Relaxed surfaces of AgZn2InS4 (I-42m)

Miller indices refer to the conventional cell with roughly a = 5.7 Å, c = 11.3 Å. A slab's termination, or an adsorbate's site, needn't be the most stable one. Unless it was free, the lattice is the bulk crystal's, which may come from another functional.

A (102) slab (5 Ag, 5 In, 20 S and 10 Zn atoms), relaxed in r2SCAN:
40
Lattice="5.5882 0 0 0 15.8477 0 0 0 22.5391" pbc="T T F"
S 1.142 5.856 6.887
S 1.316 13.62 7.147
S 1.571 2.198 7.168
S 1.452 9.895 7.434
Ag 0.471 0.068 7.563
Zn 0.288 3.907 7.754
In 0.296 7.818 7.921
Zn 0.274 11.802 7.934
Zn 2.684 2.002 9.139
Ag 2.447 5.94 9.061
In 2.7 13.941 9.129
S 4.112 0.112 9.216
S 4.099 3.947 9.212
S 4.044 11.813 9.276
Zn 2.76 9.877 9.396
S 4.087 7.939 9.539
Zn 5.502 0.076 11.072
S 1.324 1.96 11.148
In 5.465 3.983 11.27
S 1.364 9.759 11.286
Ag 0.049 11.907 11.27
S 1.364 14.055 11.253
S 1.324 6.006 11.391
Zn 5.502 7.89 11.467
S 4.087 0.027 13
Zn 2.76 13.936 13.143
S 4.099 4.019 13.327
S 4.112 7.853 13.323
S 4.044 12 13.263
Zn 2.684 5.963 13.401
In 2.7 9.872 13.411
Ag 2.447 2.026 13.478
In 0.296 0.148 14.618
Zn 0.274 12.012 14.605
Zn 0.288 4.058 14.785
Ag 0.471 7.898 14.976
S 1.452 13.918 15.105
S 1.571 5.768 15.371
S 1.316 10.193 15.392
S 1.142 2.11 15.652

A (102) slab with CO added as an adsorbate (10 Ag, 1 C, 10 In, 1 O, 40 S and 20 Zn atoms), relaxed in r2SCAN with the first 48 atoms held:
82
Lattice="11.1763 0 0 0 15.8477 0 0 0 22.5391" pbc="T T F"
S 1.142 5.856 5.637
S 6.73 5.856 5.637
S 1.571 2.198 5.918
S 7.16 2.198 5.918
S 1.316 13.62 5.897
S 6.905 13.62 5.897
S 1.452 9.895 6.184
S 7.041 9.895 6.184
Ag 0.471 0.068 6.313
Ag 6.059 0.068 6.313
Zn 0.288 3.907 6.504
Zn 5.876 3.907 6.504
In 0.296 7.818 6.671
In 5.884 7.818 6.671
Zn 0.274 11.802 6.684
Zn 5.862 11.802 6.684
Ag 2.447 5.94 7.811
Ag 8.035 5.94 7.811
Zn 2.684 2.002 7.889
Zn 8.272 2.002 7.889
In 2.7 13.941 7.879
In 8.289 13.941 7.879
S 4.112 0.112 7.966
S 9.7 0.112 7.966
S 4.099 3.947 7.962
S 9.687 3.947 7.962
S 4.044 11.813 8.026
S 9.633 11.813 8.026
Zn 2.76 9.877 8.146
Zn 8.348 9.877 8.146
S 4.087 7.939 8.289
S 9.675 7.939 8.289
Zn 5.502 0.076 9.822
Zn 11.09 0.076 9.822
S 1.324 1.96 9.898
S 6.912 1.96 9.898
In 5.465 3.983 10.02
In 11.053 3.983 10.02
S 1.364 9.759 10.036
S 6.952 9.759 10.036
Ag 0.049 11.907 10.02
Ag 5.637 11.907 10.02
S 1.364 14.055 10.003
S 6.952 14.055 10.003
S 1.324 6.006 10.141
S 6.912 6.006 10.141
Zn 5.502 7.89 10.217
Zn 11.09 7.89 10.217
S 9.672 0.021 11.749
S 4.091 0.028 11.755
Zn 2.763 13.937 11.894
Zn 8.35 13.923 11.894
S 4.053 12.006 12.018
S 9.621 11.977 12.023
S 4.103 4.018 12.078
S 9.685 4.044 12.084
Zn 2.7 5.97 12.135
S 4.135 7.852 12.073
S 9.706 7.854 12.08
In 2.723 9.872 12.144
Ag 2.452 2.027 12.227
Ag 8.05 2.037 12.22
Zn 8.251 5.993 12.151
In 8.264 9.847 12.172
Zn 0.276 12.003 13.348
In 0.291 0.147 13.367
In 5.896 0.149 13.367
Zn 5.872 11.987 13.374
Zn 0.293 4.067 13.532
Zn 5.888 4.083 13.539
Ag 0.489 7.9 13.724
S 1.447 13.915 13.851
S 7.041 13.909 13.857
S 1.592 5.772 14.115
S 7.088 5.863 14.085
S 6.826 10.1 14.103
S 1.34 10.191 14.133
Ag 5.522 7.817 14.304
S 1.138 2.112 14.397
S 6.738 2.124 14.39
C 4.248 7.885 15.969
O 3.659 7.879 16.931

A (102) slab (10 Ag, 10 In, 40 S and 20 Zn atoms), relaxed in r2SCAN with the first 48 atoms held:
80
Lattice="11.1763 0 0 0 15.8477 0 0 0 22.5391" pbc="T T F"
S 1.142 5.856 5.637
S 6.73 5.856 5.637
S 1.571 2.198 5.918
S 7.16 2.198 5.918
S 1.316 13.62 5.897
S 6.905 13.62 5.897
S 1.452 9.895 6.184
S 7.041 9.895 6.184
Ag 0.471 0.068 6.313
Ag 6.059 0.068 6.313
Zn 0.288 3.907 6.504
Zn 5.876 3.907 6.504
In 0.296 7.818 6.671
In 5.884 7.818 6.671
Zn 0.274 11.802 6.684
Zn 5.862 11.802 6.684
Ag 2.447 5.94 7.811
Ag 8.035 5.94 7.811
Zn 2.684 2.002 7.889
Zn 8.272 2.002 7.889
In 2.7 13.941 7.879
In 8.289 13.941 7.879
S 4.112 0.112 7.966
S 9.7 0.112 7.966
S 4.099 3.947 7.962
S 9.687 3.947 7.962
S 4.044 11.813 8.026
S 9.633 11.813 8.026
Zn 2.76 9.877 8.146
Zn 8.348 9.877 8.146
S 4.087 7.939 8.289
S 9.675 7.939 8.289
Zn 5.502 0.076 9.822
Zn 11.09 0.076 9.822
S 1.324 1.96 9.898
S 6.912 1.96 9.898
In 5.465 3.983 10.02
In 11.053 3.983 10.02
S 1.364 9.759 10.036
S 6.952 9.759 10.036
Ag 0.049 11.907 10.02
Ag 5.637 11.907 10.02
S 1.364 14.055 10.003
S 6.952 14.055 10.003
S 1.324 6.006 10.141
S 6.912 6.006 10.141
Zn 5.502 7.89 10.217
Zn 11.09 7.89 10.217
S 4.087 0.028 11.75
S 9.674 0.027 11.75
Zn 2.759 13.939 11.896
Zn 8.347 13.938 11.895
S 4.044 12.001 12.012
S 9.636 12.004 12.018
S 4.107 4.024 12.081
S 9.688 4.021 12.077
Zn 2.681 5.962 12.15
Zn 8.274 5.964 12.149
S 4.109 7.854 12.071
S 9.704 7.854 12.076
Ag 2.451 2.032 12.229
Ag 8.038 2.027 12.229
In 2.699 9.874 12.162
In 8.296 9.877 12.156
In 0.291 0.15 13.371
In 5.877 0.147 13.374
Zn 0.278 12.016 13.361
Zn 5.863 12.009 13.353
Zn 0.286 4.06 13.537
Zn 5.89 4.057 13.536
Ag 0.476 7.899 13.732
Ag 6.052 7.888 13.711
S 1.455 13.923 13.858
S 7.038 13.917 13.855
S 1.572 5.767 14.121
S 7.168 5.771 14.122
S 1.32 10.196 14.145
S 6.903 10.186 14.133
S 1.141 2.111 14.402
S 6.735 2.106 14.404

A (102) slab (10 Ag, 10 In, 40 S and 20 Zn atoms), relaxed in HSE06+D4 with the first 48 atoms held:
80
Lattice="11.1763 0 0 0 15.8477 0 0 0 22.5391" pbc="T T F"
S 1.142 5.856 5.637
S 6.73 5.856 5.637
S 1.571 2.198 5.918
S 7.16 2.198 5.918
S 1.316 13.62 5.897
S 6.905 13.62 5.897
S 1.452 9.895 6.184
S 7.041 9.895 6.184
Ag 0.471 0.068 6.313
Ag 6.059 0.068 6.313
Zn 0.288 3.907 6.504
Zn 5.876 3.907 6.504
In 0.296 7.818 6.671
In 5.884 7.818 6.671
Zn 0.274 11.802 6.684
Zn 5.862 11.802 6.684
Ag 2.447 5.94 7.811
Ag 8.035 5.94 7.811
Zn 2.684 2.002 7.889
Zn 8.272 2.002 7.889
In 2.7 13.941 7.879
In 8.289 13.941 7.879
S 4.112 0.112 7.966
S 9.7 0.112 7.966
S 4.099 3.947 7.962
S 9.687 3.947 7.962
S 4.044 11.813 8.026
S 9.633 11.813 8.026
Zn 2.76 9.877 8.146
Zn 8.348 9.877 8.146
S 4.087 7.939 8.289
S 9.675 7.939 8.289
Zn 5.502 0.076 9.822
Zn 11.09 0.076 9.822
S 1.324 1.96 9.898
S 6.912 1.96 9.898
In 5.465 3.983 10.02
In 11.053 3.983 10.02
S 1.364 9.759 10.036
S 6.952 9.759 10.036
Ag 0.049 11.907 10.02
Ag 5.637 11.907 10.02
S 1.364 14.055 10.003
S 6.952 14.055 10.003
S 1.324 6.006 10.141
S 6.912 6.006 10.141
Zn 5.502 7.89 10.217
Zn 11.09 7.89 10.217
S 4.088 0.018 11.738
S 9.676 0.018 11.738
Zn 2.767 13.926 11.872
Zn 8.355 13.926 11.872
S 4.041 11.984 11.988
S 9.629 11.984 11.988
S 4.107 4.022 12.052
S 9.695 4.022 12.052
Zn 2.687 5.96 12.125
Zn 8.275 5.96 12.125
S 4.098 7.862 12.053
S 9.686 7.862 12.053
In 2.705 9.874 12.128
In 8.293 9.874 12.128
Ag 2.493 2.033 12.184
Ag 8.082 2.033 12.184
Zn 0.267 11.995 13.344
Zn 5.855 11.995 13.344
In 0.272 0.123 13.354
In 5.86 0.123 13.354
Zn 0.288 4.049 13.523
Zn 5.877 4.049 13.523
Ag 0.417 7.87 13.72
Ag 6.005 7.87 13.72
S 1.447 13.916 13.827
S 7.035 13.916 13.827
S 1.578 5.762 14.096
S 7.166 5.762 14.096
S 1.325 10.167 14.096
S 6.914 10.167 14.096
S 1.152 2.074 14.347
S 6.74 2.074 14.347

A (102) slab with CO added as an adsorbate (10 Ag, 1 C, 10 In, 1 O, 40 S and 20 Zn atoms), relaxed in HSE06+D4 with the first 48 atoms held:
82
Lattice="11.1763 0 0 0 15.8477 0 0 0 22.5391" pbc="T T F"
S 1.142 5.856 5.637
S 6.73 5.856 5.637
S 1.571 2.198 5.918
S 7.16 2.198 5.918
S 1.316 13.62 5.897
S 6.905 13.62 5.897
S 1.452 9.895 6.184
S 7.041 9.895 6.184
Ag 0.471 0.068 6.313
Ag 6.059 0.068 6.313
Zn 0.288 3.907 6.504
Zn 5.876 3.907 6.504
In 0.296 7.818 6.671
In 5.884 7.818 6.671
Zn 0.274 11.802 6.684
Zn 5.862 11.802 6.684
Ag 2.447 5.94 7.811
Ag 8.035 5.94 7.811
Zn 2.684 2.002 7.889
Zn 8.272 2.002 7.889
In 2.7 13.941 7.879
In 8.289 13.941 7.879
S 4.112 0.112 7.966
S 9.7 0.112 7.966
S 4.099 3.947 7.962
S 9.687 3.947 7.962
S 4.044 11.813 8.026
S 9.633 11.813 8.026
Zn 2.76 9.877 8.146
Zn 8.348 9.877 8.146
S 4.087 7.939 8.289
S 9.675 7.939 8.289
Zn 5.502 0.076 9.822
Zn 11.09 0.076 9.822
S 1.324 1.96 9.898
S 6.912 1.96 9.898
In 5.465 3.983 10.02
In 11.053 3.983 10.02
S 1.364 9.759 10.036
S 6.952 9.759 10.036
Ag 0.049 11.907 10.02
Ag 5.637 11.907 10.02
S 1.364 14.055 10.003
S 6.952 14.055 10.003
S 1.324 6.006 10.141
S 6.912 6.006 10.141
Zn 5.502 7.89 10.217
Zn 11.09 7.89 10.217
S 4.093 0.014 11.741
S 9.677 0.008 11.738
Zn 2.772 13.922 11.871
Zn 8.361 13.908 11.872
S 4.048 11.986 11.993
S 9.622 11.959 12
S 4.112 4.022 12.054
S 9.699 4.044 12.061
Zn 2.704 5.968 12.111
Zn 8.257 5.987 12.131
S 4.12 7.86 12.05
S 9.691 7.863 12.06
In 8.268 9.849 12.142
In 2.726 9.868 12.112
Ag 2.503 2.032 12.176
Ag 8.103 2.041 12.169
In 0.284 0.122 13.341
In 5.882 0.125 13.341
Zn 0.274 11.984 13.338
Zn 5.864 11.979 13.358
Zn 0.302 4.057 13.521
Zn 5.891 4.067 13.526
Ag 0.435 7.872 13.713
S 1.447 13.911 13.824
S 7.038 13.909 13.828
S 1.603 5.767 14.093
S 7.11 5.836 14.072
S 6.847 10.096 14.069
S 1.353 10.162 14.091
Ag 5.573 7.805 14.217
S 1.159 2.075 14.335
S 6.756 2.083 14.327
C 4.165 7.93 15.843
O 3.452 8.015 16.703
